Relaxed structures from a DFT study of Ti at the coincidence interface of Cu(111) with O-terminated α-Al2O3(0001)

They can include metastable forms and reference structures, such as a clean host or a free molecule. Learned potentials proposed many of the starting structures, and made any amorphous part.

A periodic cell (Al32Cu90O60Ti, net moment 0.9 μB), relaxed in r2SCAN with the first 33 atoms held:
183
Lattice="8.8491 2.1896 0 -6.3208 6.5688 0 -5.0566 1.4597 24.2337" pbc="T T T"
Al -5.668 4.018 20.464
Al -1.266 5.081 20.464
Al -8.868 7.306 20.464
Al -4.425 8.388 20.479
Al -0.605 2.545 20.688
Al 3.775 3.622 20.688
Al -3.803 5.859 20.688
Al 0.632 6.928 20.709
O 2.323 3.228 21.606
O -3.418 7.313 21.606
O -5.859 8.053 21.606
O -2.062 2.115 21.668
O -4.718 2.909 21.668
O -0.275 4.017 21.669
O -2.702 4.812 21.668
O -5.242 5.409 21.669
O -1.436 9.169 21.669
O 1.787 5.976 21.751
O -7.97 6.215 21.751
O -0.77 6.404 21.751
Cu -3.16 3.279 22.769
Cu 0.541 5.309 23.058
Cu -6.769 5.469 23.058
Cu -0.724 7.817 23.058
Cu -5.756 3.238 23.263
Cu -1.898 5.547 23.263
Cu -8.148 7.62 23.263
Cu -0.692 3.242 23.363
Cu 1.855 3.245 23.362
Cu -4.363 5.435 23.363
Cu -5.639 7.639 23.362
Cu -10.747 7.728 23.363
Cu -3.169 7.71 23.362
Cu -3.205 3.235 0.844
Cu 3.077 1.024 1.019
Cu 0.577 1.09 1.046
Cu -0.695 3.241 1.033
Cu 1.894 3.213 1.028
Cu 4.394 3.253 1.045
Cu 6.877 3.253 1.041
Cu -4.461 5.406 1.033
Cu -1.936 5.388 1.033
Cu 0.608 5.419 1.117
Cu 3.146 5.444 1.055
Cu -0.689 7.603 1.114
Cu 1.852 7.636 1.118
Cu -3.252 4.626 3.042
Cu -0.724 0.302 3.105
Cu 3.084 2.449 3.072
Cu -1.994 2.478 3.052
Cu 0.55 2.482 3.078
Cu 5.606 2.464 3.105
Cu 1.835 4.644 3.106
Cu 4.359 4.649 3.07
Cu -0.719 4.651 3.094
Cu -4.524 6.84 3.068
Cu -1.998 6.824 3.086
Cu 0.554 6.845 3.134
Cu 3.081 6.841 3.107
Cu -0.762 1.708 5.13
Cu 1.765 1.694 5.111
Cu 4.299 1.687 5.123
Cu -2.025 3.874 5.111
Cu 0.506 3.887 5.132
Cu 3.046 3.869 5.131
Cu 5.574 3.873 5.131
Cu -5.814 6.076 5.127
Cu -3.291 6.056 5.101
Cu -0.752 6.071 5.123
Cu 4.305 6.052 5.123
Cu 0.519 8.272 5.147
Cu 1.785 6.067 5.151
Cu -4.591 5.285 7.137
Cu -2.035 5.291 7.129
Cu -3.34 7.487 7.131
Cu -0.787 7.501 7.14
Cu 0.459 0.92 7.165
Cu -3.317 3.082 7.163
Cu -0.8 3.109 7.182
Cu 1.716 3.113 7.166
Cu 4.27 3.116 7.181
Cu 6.803 3.113 7.211
Cu 0.482 5.297 7.176
Cu 3.009 5.272 7.189
Cu 1.734 7.495 7.181
Cu -3.307 4.515 9.109
Cu -2.086 6.724 9.121
Cu 0.421 2.3 9.238
Cu 2.949 2.366 9.162
Cu -0.787 4.507 9.238
Cu -4.672 6.684 9.187
Cu 0.375 6.696 9.196
Cu 2.924 6.69 9.182
Cu -0.845 8.908 9.219
Cu -2.092 2.35 9.272
Cu 1.689 4.537 9.27
Cu 4.259 4.572 9.315
Cu -7.136 6.697 9.293
Cu -4.538 4.975 11.043
Cu -3.359 7.398 11.021
Cu -2.115 5.261 11.106
Cu -2.152 0.861 11.2
Cu 1.608 2.986 11.202
Cu 4.13 3.014 11.238
Cu 1.555 7.224 11.162
Cu -0.856 3.023 11.294
Cu 2.909 5.11 11.35
Cu -0.942 7.476 11.263
Cu 0.368 5.182 11.467
Cu -3.252 3.099 11.674
Ti -5.835 6.84 12.122
O -1.97 2.19 12.836
O 2.518 3.27 12.828
O -2.755 4.891 12.85
O 1.718 5.98 12.802
O -7.563 6.314 12.755
O -3.792 7.226 12.796
O 0.413 1.804 12.924
O -4.68 2.879 12.887
O -0.266 4.034 12.895
O -5.185 5.359 12.885
O -0.677 6.598 12.876
O -1.339 9.162 12.852
Al -1.271 5.184 13.807
Al -8.767 7.334 13.836
Al -5.684 3.958 13.878
Al -4.362 8.513 13.883
Al 3.884 3.641 14.033
Al -0.633 2.679 14.148
Al -3.767 5.852 14.084
Al 0.668 6.912 14.085
O -6.662 5.046 15.049
O -2.243 6.178 15.042
O -0.306 8.144 15.041
O -3.471 1.764 15.057
O 0.931 2.881 15.103
O -1.652 3.803 15.086
O -4.3 4.391 15.079
O 2.812 4.826 15.077
O 0.131 5.482 15.075
O -4.798 7.057 15.054
O -7.422 7.697 15.056
O -2.996 8.771 15.054
Al -1.85 7.693 15.936
Al -3.152 3.306 15.956
Al 1.29 4.41 15.968
Al -6.294 6.586 15.957
Al -5.665 4.026 16.419
Al -1.249 5.129 16.404
Al -8.818 7.322 16.403
Al -4.406 8.409 16.425
O -2.165 2.292 17.26
O -4.504 2.953 17.268
O 2.259 3.385 17.269
O -0.086 4.065 17.274
O -2.759 4.653 17.266
O -5.335 5.569 17.265
O 1.673 5.75 17.275
O -7.668 6.24 17.265
O -0.898 6.67 17.261
O -3.234 7.334 17.251
O -5.92 7.93 17.264
O -1.477 9.027 17.252
Al -0.616 2.568 18.139
Al 3.81 3.653 18.138
Al -3.779 5.854 18.136
Al 0.646 6.946 18.148
Al -3.151 3.292 18.601
Al 1.278 4.381 18.614
Al -6.313 6.58 18.611
Al -1.89 7.664 18.601
O 0.754 2.873 19.438
O -4.749 6.879 19.434
O -2.936 8.864 19.432
O -3.67 1.791 19.463
O -1.6 3.586 19.465
O -4.194 4.483 19.463
O 2.83 4.703 19.463
O -6.832 5.083 19.491
O 0.237 5.574 19.49
O -2.389 6.156 19.46
O -7.376 7.759 19.46
O -0.341 7.962 19.486

A periodic cell (Al32Cu89O60Ti, net moment 0.8 μB), relaxed in r2SCAN with the first 33 atoms held:
182
Lattice="8.8491 2.1896 0 -6.3208 6.5688 0 -5.0566 1.4597 24.2337" pbc="T T T"
Al -5.668 4.018 20.464
Al -1.266 5.081 20.464
Al -8.868 7.306 20.464
Al -4.425 8.388 20.479
Al -0.605 2.545 20.688
Al 3.775 3.622 20.688
Al -3.803 5.859 20.688
Al 0.632 6.928 20.709
O 2.323 3.228 21.606
O -3.418 7.313 21.606
O -5.859 8.053 21.606
O -2.062 2.115 21.668
O -4.718 2.909 21.668
O -0.275 4.017 21.669
O -2.702 4.812 21.668
O -5.242 5.409 21.669
O -1.436 9.169 21.669
O 1.787 5.976 21.751
O -7.97 6.215 21.751
O -0.77 6.404 21.751
Cu -3.16 3.279 22.769
Cu 0.541 5.309 23.058
Cu -6.769 5.469 23.058
Cu -0.724 7.817 23.058
Cu -5.756 3.238 23.263
Cu -1.898 5.547 23.263
Cu -8.148 7.62 23.263
Cu -0.692 3.242 23.363
Cu 1.855 3.245 23.362
Cu -4.363 5.435 23.363
Cu -5.639 7.639 23.362
Cu -10.747 7.728 23.363
Cu -3.169 7.71 23.362
Cu -3.174 3.287 0.86
Cu 0.613 1.139 1.045
Cu 3.112 1.071 1.043
Cu -0.665 3.291 1.049
Cu 1.925 3.269 1.048
Cu 4.426 3.3 1.054
Cu 6.909 3.301 1.056
Cu -1.908 5.442 1.059
Cu -4.432 5.454 1.052
Cu 0.636 5.468 1.133
Cu 3.177 5.493 1.06
Cu -0.659 7.653 1.132
Cu 1.88 7.681 1.131
Cu -0.662 0.394 3.127
Cu 3.151 2.549 3.1
Cu -1.934 2.582 3.082
Cu 0.613 2.579 3.095
Cu 5.67 2.565 3.136
Cu -3.197 4.734 3.088
Cu 1.898 4.744 3.131
Cu -0.662 4.754 3.133
Cu 4.423 4.751 3.091
Cu -4.466 6.936 3.095
Cu -1.937 6.923 3.132
Cu 3.136 6.933 3.135
Cu 0.608 6.94 3.171
Cu 1.865 1.835 5.137
Cu -0.666 1.854 5.15
Cu 4.403 1.838 5.171
Cu -4.463 4.014 5.176
Cu -1.948 4.041 5.164
Cu 0.594 4.036 5.165
Cu 3.145 4.017 5.166
Cu 5.67 4.033 5.175
Cu -5.726 6.203 5.165
Cu -3.212 6.212 5.165
Cu -0.675 6.221 5.199
Cu 1.862 6.199 5.199
Cu 0.612 8.411 5.195
Cu -1.908 1.11 7.244
Cu 0.599 1.086 7.172
Cu -3.203 3.309 7.239
Cu -0.709 3.323 7.196
Cu 1.833 3.3 7.181
Cu 4.403 3.313 7.234
Cu -4.468 5.473 7.239
Cu -1.953 5.523 7.246
Cu 1.864 7.643 7.242
Cu -3.184 7.707 7.2
Cu -0.65 7.699 7.248
Cu 0.561 5.491 7.258
Cu 3.104 5.467 7.254
Cu 0.471 2.506 9.154
Cu 3.042 2.684 9.24
Cu -4.372 6.992 9.224
Cu -1.969 2.524 9.294
Cu 5.652 2.608 9.308
Cu -5.706 4.724 9.337
Cu 1.721 4.732 9.31
Cu -3.167 4.787 9.304
Cu -0.743 4.766 9.345
Cu 4.375 4.809 9.294
Cu -6.926 6.848 9.269
Cu -1.893 7.075 9.309
Cu 0.592 6.936 9.366
Cu -0.906 1.389 11.323
Cu 1.224 2.835 11.289
Cu 3.015 4.459 11.302
Cu -2.542 6.078 11.346
Cu -3.421 1.8 11.357
Cu -1.878 3.702 11.384
Cu -4.325 4.245 11.367
Cu -6.831 5.383 11.383
Cu -0.436 7.972 11.406
Cu -2.757 8.506 11.404
Cu -4.976 6.85 11.473
Ti 0.364 5.365 11.761
O 0.439 1.59 12.806
O -1.979 2.158 12.825
O 2.427 3.233 12.806
O -0.268 4.004 12.757
O 4.167 5.042 12.818
O -5.199 5.393 12.823
O 1.722 5.896 12.759
O -0.707 6.447 12.787
O -3.439 7.218 12.813
O -1.433 9.188 12.788
O -2.727 4.812 12.861
O 0.977 8.275 12.88
Al -5.642 3.988 13.827
Al -8.824 7.295 13.796
Al -4.402 8.387 13.808
Al -1.312 5.09 13.894
Al 3.822 3.63 14.02
Al -3.802 5.828 14.036
Al -0.614 2.508 14.062
Al 0.65 6.975 14.157
O -3.507 1.734 15.026
O 0.908 2.841 15.024
O -1.616 3.715 15.049
O -4.294 4.36 15.049
O 2.786 4.821 15.02
O 0.126 5.457 15.022
O -4.801 7.018 15.032
O -7.461 7.627 15.045
O -3.035 8.741 15.027
O -6.66 5.006 15.054
O -2.257 6.12 15.057
O -0.391 8.114 15.062
Al -3.151 3.266 15.925
Al 1.279 4.367 15.93
Al -6.303 6.558 15.94
Al -1.903 7.664 15.946
Al -5.676 4 16.397
Al -1.261 5.104 16.427
Al -8.843 7.289 16.389
Al -4.42 8.386 16.382
O -2.177 2.265 17.243
O -4.516 2.929 17.243
O 2.247 3.364 17.232
O -0.091 4.035 17.247
O -2.772 4.624 17.249
O 1.655 5.725 17.249
O -3.254 7.315 17.24
O -5.93 7.912 17.236
O -5.341 5.545 17.25
O -7.68 6.216 17.254
O -0.909 6.646 17.261
O -1.499 9.007 17.252
Al -0.625 2.544 18.129
Al 3.794 3.639 18.129
Al -3.79 5.835 18.131
Al 0.64 6.927 18.145
Al -3.158 3.275 18.59
Al 1.271 4.369 18.598
Al -6.317 6.566 18.6
Al -1.896 7.657 18.604
O 0.751 2.863 19.424
O 2.825 4.696 19.449
O -4.754 6.871 19.426
O -2.945 8.859 19.426
O -3.676 1.781 19.455
O -1.603 3.579 19.452
O -4.196 4.473 19.454
O -6.835 5.072 19.482
O 0.235 5.565 19.481
O -2.394 6.146 19.451
O -7.378 7.75 19.45
O -0.344 7.955 19.484

A periodic cell (Al32Cu89O60Ti, net moment 0.8 μB), relaxed in r2SCAN with the first 33 atoms held:
182
Lattice="8.8491 2.1896 0 -6.3208 6.5688 0 -5.0566 1.4597 24.2337" pbc="T T T"
Al -5.668 4.018 20.464
Al -1.266 5.081 20.464
Al -8.868 7.306 20.464
Al -4.425 8.388 20.479
Al -0.605 2.545 20.688
Al 3.775 3.622 20.688
Al -3.803 5.859 20.688
Al 0.632 6.928 20.709
O 2.323 3.228 21.606
O -3.418 7.313 21.606
O -5.859 8.053 21.606
O -2.062 2.115 21.668
O -4.718 2.909 21.668
O -0.275 4.017 21.669
O -2.702 4.812 21.668
O -5.242 5.409 21.669
O -1.436 9.169 21.669
O 1.787 5.976 21.751
O -7.97 6.215 21.751
O -0.77 6.404 21.751
Cu -3.16 3.279 22.769
Cu 0.541 5.309 23.058
Cu -6.769 5.469 23.058
Cu -0.724 7.817 23.058
Cu -5.756 3.238 23.263
Cu -1.898 5.547 23.263
Cu -8.148 7.62 23.263
Cu -0.692 3.242 23.363
Cu 1.855 3.245 23.362
Cu -4.363 5.435 23.363
Cu -5.639 7.639 23.362
Cu -10.747 7.728 23.363
Cu -3.169 7.71 23.362
Cu -3.149 3.258 0.863
Cu 3.138 1.042 1.049
Cu 0.638 1.113 1.05
Cu 1.947 3.238 1.039
Cu -0.641 3.263 1.057
Cu 4.451 3.275 1.053
Cu 6.936 3.274 1.064
Cu -4.408 5.428 1.051
Cu -1.884 5.413 1.056
Cu 0.659 5.442 1.133
Cu 3.2 5.467 1.06
Cu -0.635 7.627 1.132
Cu 1.904 7.656 1.133
Cu -0.61 0.344 3.137
Cu -1.881 2.525 3.099
Cu 0.663 2.526 3.103
Cu 3.197 2.496 3.096
Cu 5.718 2.512 3.138
Cu -3.145 4.673 3.088
Cu -0.615 4.699 3.14
Cu 1.943 4.689 3.128
Cu 4.472 4.697 3.091
Cu -4.416 6.881 3.1
Cu -1.889 6.868 3.13
Cu 3.186 6.88 3.136
Cu 0.655 6.888 3.17
Cu 1.936 1.754 5.142
Cu -0.586 1.777 5.176
Cu 4.471 1.757 5.167
Cu -4.387 3.926 5.178
Cu 3.212 3.937 5.162
Cu 5.746 3.95 5.181
Cu -1.866 3.951 5.19
Cu 0.662 3.957 5.173
Cu -5.649 6.125 5.174
Cu -3.137 6.119 5.162
Cu -0.607 6.145 5.196
Cu 1.932 6.125 5.192
Cu 0.688 8.338 5.194
Cu 1.922 3.193 7.184
Cu 4.494 3.208 7.222
Cu -4.37 5.347 7.236
Cu 0.65 5.396 7.246
Cu 3.184 5.364 7.248
Cu -5.615 7.545 7.204
Cu -3.097 7.582 7.182
Cu -0.548 7.616 7.231
Cu 1.966 7.553 7.245
Cu -1.807 1.011 7.26
Cu -3.109 3.185 7.257
Cu -0.585 3.205 7.259
Cu -1.854 5.408 7.255
Cu 3.175 2.505 9.211
Cu -4.217 6.779 9.248
Cu 0.685 2.306 9.258
Cu -1.835 2.422 9.317
Cu -5.603 4.598 9.345
Cu -3.042 4.617 9.309
Cu -0.619 4.637 9.336
Cu 1.809 4.573 9.287
Cu 4.398 4.665 9.3
Cu -6.81 6.739 9.304
Cu 0.712 6.836 9.315
Cu -1.756 6.987 9.256
Cu 5.758 2.56 9.35
Cu 2.869 4.891 11.346
Cu -2.286 6.05 11.314
Cu -0.387 7.812 11.331
Cu -1.134 1.157 11.367
Cu -3.477 2.041 11.407
Cu 0.841 3.111 11.441
Cu -1.68 3.675 11.381
Cu -4.191 4.462 11.403
Cu 0.374 5.451 11.384
Cu -5.136 6.979 11.393
Cu 2.081 7.407 11.401
Ti -2.84 8.696 11.724
O 4.853 2.641 12.745
O -3.458 7.311 12.692
O 0.422 1.594 12.82
O -2.052 2.159 12.838
O 2.441 3.2 12.79
O -0.284 3.987 12.832
O -2.76 4.859 12.836
O -5.173 5.467 12.844
O 1.699 5.938 12.797
O -0.779 6.54 12.793
O 0.959 8.36 12.794
O 4.134 5.03 12.877
Al -5.698 4.037 13.81
Al -1.267 5.131 13.805
Al -8.815 7.3 13.825
Al -4.49 8.39 13.882
Al -0.654 2.581 14.032
Al 0.63 6.941 14.018
Al 3.792 3.715 14.147
Al -3.802 5.795 14.072
O -3.516 1.742 15.045
O 0.89 2.853 15.05
O -1.654 3.757 15.04
O -6.696 5.038 15.035
O 0.103 5.484 15.036
O -2.274 6.148 15.022
O -4.795 7.018 15.036
O -7.465 7.665 15.042
O -0.391 8.129 15.016
O -3.047 8.753 15.002
O -4.325 4.359 15.058
O 2.749 4.849 15.057
Al -3.156 3.291 15.938
Al 1.238 4.397 15.943
Al -6.326 6.567 15.928
Al -1.894 7.671 15.927
Al -5.699 4.017 16.396
Al -1.272 5.118 16.382
Al -8.844 7.3 16.395
Al -4.433 8.401 16.421
O -2.186 2.277 17.245
O -4.527 2.944 17.245
O 2.24 3.379 17.238
O -0.108 4.05 17.248
O -2.777 4.641 17.243
O -5.352 5.56 17.246
O -0.921 6.658 17.247
O -3.259 7.325 17.233
O -5.944 7.918 17.238
O -1.51 9.017 17.236
O 1.644 5.737 17.261
O -7.691 6.226 17.253
Al -0.634 2.557 18.13
Al 3.791 3.65 18.132
Al -3.796 5.841 18.129
Al 0.626 6.935 18.142
Al -3.163 3.284 18.59
Al 1.265 4.379 18.603
Al -6.324 6.57 18.599
Al -1.902 7.66 18.597
O 0.747 2.868 19.423
O -2.397 6.15 19.448
O -4.757 6.875 19.423
O -7.382 7.755 19.45
O -2.947 8.862 19.422
O -3.678 1.784 19.453
O -1.608 3.582 19.454
O -4.201 4.478 19.453
O 2.822 4.699 19.452
O -6.839 5.076 19.482
O 0.228 5.57 19.482
O -0.35 7.959 19.479

A periodic cell (Al32Cu89O60Ti, net moment 0.8 μB), relaxed in r2SCAN with the first 33 atoms held:
182
Lattice="8.8491 2.1896 0 -6.3208 6.5688 0 -5.0566 1.4597 24.2337" pbc="T T T"
Al -5.668 4.018 20.464
Al -1.266 5.081 20.464
Al -8.868 7.306 20.464
Al -4.425 8.388 20.479
Al -0.605 2.545 20.688
Al 3.775 3.622 20.688
Al -3.803 5.859 20.688
Al 0.632 6.928 20.709
O 2.323 3.228 21.606
O -3.418 7.313 21.606
O -5.859 8.053 21.606
O -2.062 2.115 21.668
O -4.718 2.909 21.668
O -0.275 4.017 21.669
O -2.702 4.812 21.668
O -5.242 5.409 21.669
O -1.436 9.169 21.669
O 1.787 5.976 21.751
O -7.97 6.215 21.751
O -0.77 6.404 21.751
Cu -3.16 3.279 22.769
Cu 0.541 5.309 23.058
Cu -6.769 5.469 23.058
Cu -0.724 7.817 23.058
Cu -5.756 3.238 23.263
Cu -1.898 5.547 23.263
Cu -8.148 7.62 23.263
Cu -0.692 3.242 23.363
Cu 1.855 3.245 23.362
Cu -4.363 5.435 23.363
Cu -5.639 7.639 23.362
Cu -10.747 7.728 23.363
Cu -3.169 7.71 23.362
Cu -3.134 3.268 0.86
Cu 0.654 1.123 1.045
Cu 1.961 3.248 1.038
Cu 4.465 3.283 1.049
Cu 3.152 1.049 1.051
Cu -0.628 3.273 1.056
Cu 6.949 3.283 1.063
Cu -4.394 5.437 1.051
Cu -1.871 5.423 1.059
Cu 0.673 5.452 1.13
Cu 3.215 5.476 1.053
Cu -0.621 7.636 1.134
Cu 1.918 7.663 1.132
Cu -0.583 0.358 3.13
Cu -1.851 2.545 3.095
Cu 0.691 2.543 3.097
Cu 3.227 2.514 3.093
Cu 5.747 2.531 3.138
Cu -3.118 4.695 3.091
Cu -0.584 4.72 3.137
Cu 1.973 4.708 3.121
Cu 4.505 4.719 3.081
Cu -4.388 6.897 3.1
Cu -1.863 6.888 3.134
Cu 3.215 6.895 3.132
Cu 0.684 6.905 3.171
Cu 1.98 1.78 5.134
Cu 3.264 3.97 5.147
Cu -0.545 1.795 5.162
Cu 4.513 1.788 5.171
Cu -4.34 3.956 5.181
Cu -1.822 3.985 5.179
Cu 0.711 3.984 5.165
Cu 5.793 3.984 5.173
Cu -5.611 6.143 5.165
Cu 1.976 6.149 5.191
Cu -3.095 6.152 5.172
Cu -0.569 6.175 5.197
Cu 0.724 8.359 5.196
Cu 0.764 0.995 7.176
Cu -0.526 3.224 7.219
Cu 2.003 3.237 7.161
Cu 4.568 3.26 7.214
Cu -4.317 5.39 7.243
Cu 0.7 5.435 7.232
Cu 3.25 5.405 7.242
Cu -3.038 7.628 7.199
Cu 2.005 7.584 7.247
Cu -1.754 1.04 7.256
Cu -3.035 3.23 7.257
Cu -1.801 5.443 7.264
Cu -0.51 7.645 7.252
Cu 0.819 2.361 9.164
Cu 3.289 2.605 9.196
Cu -1.748 2.44 9.327
Cu 5.838 2.569 9.341
Cu -0.553 4.595 9.294
Cu -5.577 4.657 9.33
Cu -2.993 4.673 9.315
Cu 1.887 4.656 9.272
Cu 4.489 4.758 9.315
Cu -6.727 6.805 9.296
Cu -4.146 6.844 9.259
Cu 0.746 6.879 9.345
Cu -1.702 6.983 9.302
Cu 0.498 3.074 11.322
Cu -1.139 1.125 11.38
Cu -1.902 3.674 11.399
Cu 5.314 3.947 11.388
Cu -4.255 4.4 11.37
Cu -6.788 5.29 11.381
Cu 0.128 5.505 11.351
Cu -2.484 6.136 11.352
Cu -5.06 7.02 11.408
Cu -0.483 7.891 11.413
Cu -2.806 8.524 11.425
Ti 2.648 4.671 11.718
O 2.374 3.219 12.707
O 1.718 5.871 12.721
O 0.382 1.592 12.79
O -2.076 2.152 12.821
O -0.311 3.988 12.827
O -2.786 4.825 12.832
O 4.075 5.052 12.805
O -5.23 5.413 12.823
O -0.764 6.522 12.84
O -3.509 7.255 12.796
O 0.951 8.31 12.834
O 4.793 2.666 12.881
Al -1.295 5.114 13.812
Al -8.856 7.294 13.814
Al -4.477 8.373 13.81
Al -5.692 4.07 13.886
Al -0.664 2.564 14.027
Al -3.81 5.849 14.023
Al 0.566 6.957 14.081
Al 3.828 3.616 14.151
O 0.889 2.849 15.011
O -1.659 3.745 15.041
O 2.758 4.827 15.006
O -6.727 5.018 15.045
O 0.105 5.468 15.036
O -2.279 6.13 15.037
O -4.833 7.016 15.03
O -7.486 7.655 15.035
O -3.082 8.736 15.034
O -3.523 1.76 15.067
O -4.327 4.374 15.053
O -0.409 8.133 15.063
Al -3.161 3.298 15.943
Al 1.242 4.375 15.928
Al -6.342 6.571 15.928
Al -1.918 7.657 15.941
Al -5.699 4.014 16.424
Al -1.276 5.112 16.385
Al -8.858 7.301 16.4
Al -4.445 8.389 16.388
O -4.534 2.94 17.247
O 2.233 3.373 17.226
O -0.11 4.043 17.242
O -2.783 4.636 17.248
O -5.359 5.558 17.247
O -3.272 7.321 17.237
O -5.952 7.919 17.234
O -1.519 9.012 17.248
O -2.192 2.276 17.253
O 1.639 5.729 17.253
O -7.697 6.224 17.256
O -0.928 6.649 17.256
Al -0.637 2.554 18.13
Al 3.781 3.643 18.132
Al -3.801 5.841 18.13
Al 0.621 6.932 18.143
Al -3.164 3.28 18.595
Al 1.261 4.373 18.597
Al -6.328 6.571 18.599
Al -1.906 7.659 18.601
O 0.746 2.866 19.422
O 2.817 4.697 19.448
O -4.761 6.873 19.425
O -2.952 8.861 19.424
O -3.682 1.783 19.455
O -1.608 3.582 19.456
O -4.203 4.477 19.453
O -6.841 5.073 19.48
O 0.228 5.568 19.48
O -2.4 6.149 19.451
O -7.384 7.754 19.452
O -0.352 7.957 19.482

A periodic cell (Al32Cu90O60Ti, net moment 0.5 μB), relaxed in r2SCAN with the first 33 atoms held:
183
Lattice="8.8491 2.1896 0 -6.3208 6.5688 0 -5.0566 1.4597 24.2337" pbc="T T T"
Al -5.668 4.018 20.464
Al -1.266 5.081 20.464
Al -8.868 7.306 20.464
Al -4.425 8.388 20.479
Al -0.605 2.545 20.688
Al 3.775 3.622 20.688
Al -3.803 5.859 20.688
Al 0.632 6.928 20.709
O 2.323 3.228 21.606
O -3.418 7.313 21.606
O -5.859 8.053 21.606
O -2.062 2.115 21.668
O -4.718 2.909 21.668
O -0.275 4.017 21.669
O -2.702 4.812 21.668
O -5.242 5.409 21.669
O -1.436 9.169 21.669
O 1.787 5.976 21.751
O -7.97 6.215 21.751
O -0.77 6.404 21.751
Cu -3.16 3.279 22.769
Cu 0.541 5.309 23.058
Cu -6.769 5.469 23.058
Cu -0.724 7.817 23.058
Cu -5.756 3.238 23.263
Cu -1.898 5.547 23.263
Cu -8.148 7.62 23.263
Cu -0.692 3.242 23.363
Cu 1.855 3.245 23.362
Cu -4.363 5.435 23.363
Cu -5.639 7.639 23.362
Cu -10.747 7.728 23.363
Cu -3.169 7.71 23.362
Cu -3.16 3.28 0.845
Cu 0.63 1.137 1.027
Cu 3.122 1.063 1.027
Cu -0.652 3.282 1.035
Cu 1.94 3.259 1.027
Cu 4.438 3.296 1.035
Cu 6.921 3.296 1.04
Cu -1.894 5.432 1.04
Cu -4.416 5.45 1.036
Cu 3.192 5.49 1.04
Cu 0.651 5.46 1.112
Cu -0.648 7.647 1.112
Cu 1.895 7.678 1.112
Cu -0.634 0.387 3.092
Cu 3.176 2.535 3.068
Cu -1.905 2.567 3.055
Cu 0.643 2.566 3.069
Cu 5.692 2.552 3.097
Cu -3.166 4.719 3.056
Cu -0.631 4.737 3.097
Cu 1.926 4.731 3.091
Cu 4.45 4.741 3.055
Cu -4.438 6.926 3.07
Cu -1.913 6.91 3.092
Cu 0.636 6.928 3.122
Cu 3.168 6.927 3.097
Cu -0.618 1.834 5.115
Cu 1.905 1.818 5.11
Cu 4.435 1.815 5.123
Cu -4.418 3.999 5.12
Cu -1.895 4.014 5.119
Cu 0.642 4.012 5.122
Cu 3.18 3.995 5.115
Cu 5.706 4.011 5.119
Cu -5.684 6.197 5.123
Cu -3.169 6.194 5.116
Cu -0.632 6.2 5.125
Cu 1.906 6.19 5.125
Cu 0.647 8.392 5.125
Cu -1.853 1.084 7.153
Cu 0.663 1.071 7.161
Cu -3.147 3.278 7.155
Cu -0.631 3.28 7.166
Cu 1.887 3.27 7.16
Cu 4.448 3.288 7.166
Cu 3.154 5.444 7.153
Cu -4.409 5.454 7.168
Cu -1.894 5.494 7.154
Cu 0.63 5.477 7.152
Cu 1.907 7.64 7.153
Cu -3.142 7.68 7.161
Cu -0.604 7.663 7.152
Cu -1.93 2.474 9.2
Cu 0.575 2.453 9.212
Cu 5.748 2.539 9.168
Cu 3.137 2.66 9.212
Cu -5.704 4.705 9.169
Cu -3.06 4.73 9.203
Cu 1.786 4.717 9.202
Cu -0.632 4.774 9.168
Cu 4.4 4.817 9.201
Cu -6.857 6.83 9.206
Cu -4.289 6.907 9.216
Cu -1.835 7.042 9.204
Cu 0.646 6.926 9.252
Cu -1.483 3.772 11.121
Cu 5.276 3.764 11.12
Cu -4.416 4.485 11.122
Cu -1.03 1.279 11.244
Cu 2.899 4.618 11.243
Cu -2.494 6.125 11.243
Cu 0.41 5.473 11.305
Cu 2.013 7.457 11.307
Cu -0.511 7.851 11.304
Cu 0.964 3.089 11.43
Cu -5.057 6.951 11.426
Cu -2.862 8.557 11.429
O 0.411 1.544 12.819
O 4.854 2.71 12.823
O 2.4 3.243 12.819
O -0.356 3.936 12.823
O -5.133 5.38 12.822
O 1.667 5.912 12.775
O -0.765 6.539 12.774
O -3.444 7.24 12.82
O 0.994 8.332 12.774
O -2.004 2.095 12.851
O -2.714 4.873 12.852
O 4.085 5.058 12.852
Ti -3.16 3.278 13.528
Al -5.806 4.052 13.785
Al -1.168 5.184 13.785
Al -8.829 7.169 13.785
Al -4.425 8.388 13.776
Al -0.533 2.515 14.029
Al 3.713 3.575 14.029
Al -3.813 5.936 14.029
Al 0.632 6.928 13.954
O -3.529 1.838 14.964
O 0.911 2.836 15.047
O -1.729 3.679 14.964
O -4.224 4.319 14.964
O 2.781 4.843 15.044
O -6.685 5.022 15.045
O 0.111 5.46 15.045
O -2.249 6.109 15.044
O -4.814 7.027 15.047
O -7.486 7.642 15.044
O -0.38 8.113 15.045
O -3.052 8.732 15.047
Al 1.258 4.37 15.933
Al -6.315 6.56 15.933
Al -1.897 7.665 15.933
Al -3.161 3.279 16.121
Al -5.737 3.99 16.397
Al -1.256 5.154 16.397
Al -8.81 7.261 16.397
Al -4.425 8.388 16.389
O 2.236 3.372 17.233
O -0.127 4.028 17.21
O -5.326 5.531 17.21
O -3.25 7.317 17.232
O -5.939 7.906 17.232
O -1.5 9.036 17.21
O -2.188 2.249 17.258
O -4.539 2.951 17.258
O -2.755 4.636 17.258
O 1.626 5.719 17.256
O -7.668 6.204 17.256
O -0.912 6.671 17.256
Al -0.62 2.546 18.134
Al 3.783 3.635 18.134
Al -3.796 5.845 18.134
Al 0.632 6.928 18.16
Al 1.268 4.372 18.605
Al -6.322 6.567 18.605
Al -1.9 7.655 18.605
Al -3.161 3.279 18.669
O -3.681 1.772 19.446
O 0.748 2.863 19.408
O -1.596 3.582 19.446
O -4.205 4.482 19.446
O 2.827 4.698 19.436
O -2.397 6.142 19.436
O -4.755 6.871 19.408
O -7.384 7.755 19.436
O -2.946 8.86 19.408
O -6.835 5.068 19.467
O 0.226 5.566 19.466
O -0.345 7.96 19.466
